Relaxed surfaces of Ni3ZnO7 (R-3)

Miller indices refer to the conventional cell with roughly a = 7.4 Å, c = 14.4 Å. A slab's termination, or an adsorbate's site, needn't be the most stable one. Unless it was free, the lattice is the bulk crystal's, which may come from another functional.

A (0001) slab (18 Ni, 42 O and 6 Zn atoms), relaxed in r2SCAN:
66
Lattice="7.3746 0 0 -3.6873 6.3866 0 0 0 26.854" pbc="T T F"
Zn 0 0 7.514
O 5.555 0.345 7.636
O 1.209 1.404 7.636
O 4.299 4.638 7.636
O 3.687 2.129 7.772
O -1.034 3.025 7.761
O 1.585 3.979 7.761
O -0.551 5.77 7.761
Ni 2.639 0.918 8.701
Ni 5.26 1.827 8.701
Ni 0.544 2.735 8.698
Ni 3.163 3.642 8.701
Ni -1.591 4.548 8.698
Ni 1.046 5.49 8.698
O 4.215 0.611 9.651
O -0.555 1.641 9.681
O 2.109 2.431 9.651
O 4.738 3.345 9.651
O 0 4.258 9.69
O 2.544 5.085 9.681
O -1.988 6.047 9.681
Zn 0 0 10.545
Zn 0 4.258 11.652
O 0.576 2.57 12.401
O -1.749 4.603 12.401
O 1.174 5.6 12.401
O 0 0 12.476
O 2.641 0.896 12.481
O 5.278 1.839 12.481
O 3.143 3.652 12.481
Ni 4.224 0.591 13.416
Ni -0.537 1.538 13.438
Ni 2.087 2.433 13.416
Ni 4.751 3.363 13.416
Ni 2.624 5.153 13.438
Ni -2.087 6.083 13.438
O 5.783 0.29 14.373
O 1.047 1.233 14.373
O 3.687 2.129 14.378
O 4.232 4.864 14.373
O -1.174 2.915 14.453
O 1.749 3.913 14.453
O -0.576 5.945 14.453
Zn 0 4.258 15.202
Zn 3.687 2.129 16.309
O 4.243 0.488 17.173
O -0.528 1.518 17.203
O 1.988 2.469 17.173
O 4.831 3.43 17.173
O 0 4.258 17.164
O 2.637 5.17 17.203
O -2.109 6.085 17.203
Ni 5.802 0.302 18.153
Ni 1.048 1.211 18.153
Ni -1.046 3.025 18.156
Ni 1.591 3.968 18.156
Ni 4.212 4.874 18.153
Ni -0.544 5.78 18.156
O 0 0 19.081
O 0.551 2.746 19.093
O -1.585 4.537 19.093
O 1.034 5.491 19.093
O 2.479 0.725 19.218
O 5.507 1.784 19.218
O 3.076 3.877 19.218
Zn 3.687 2.129 19.34
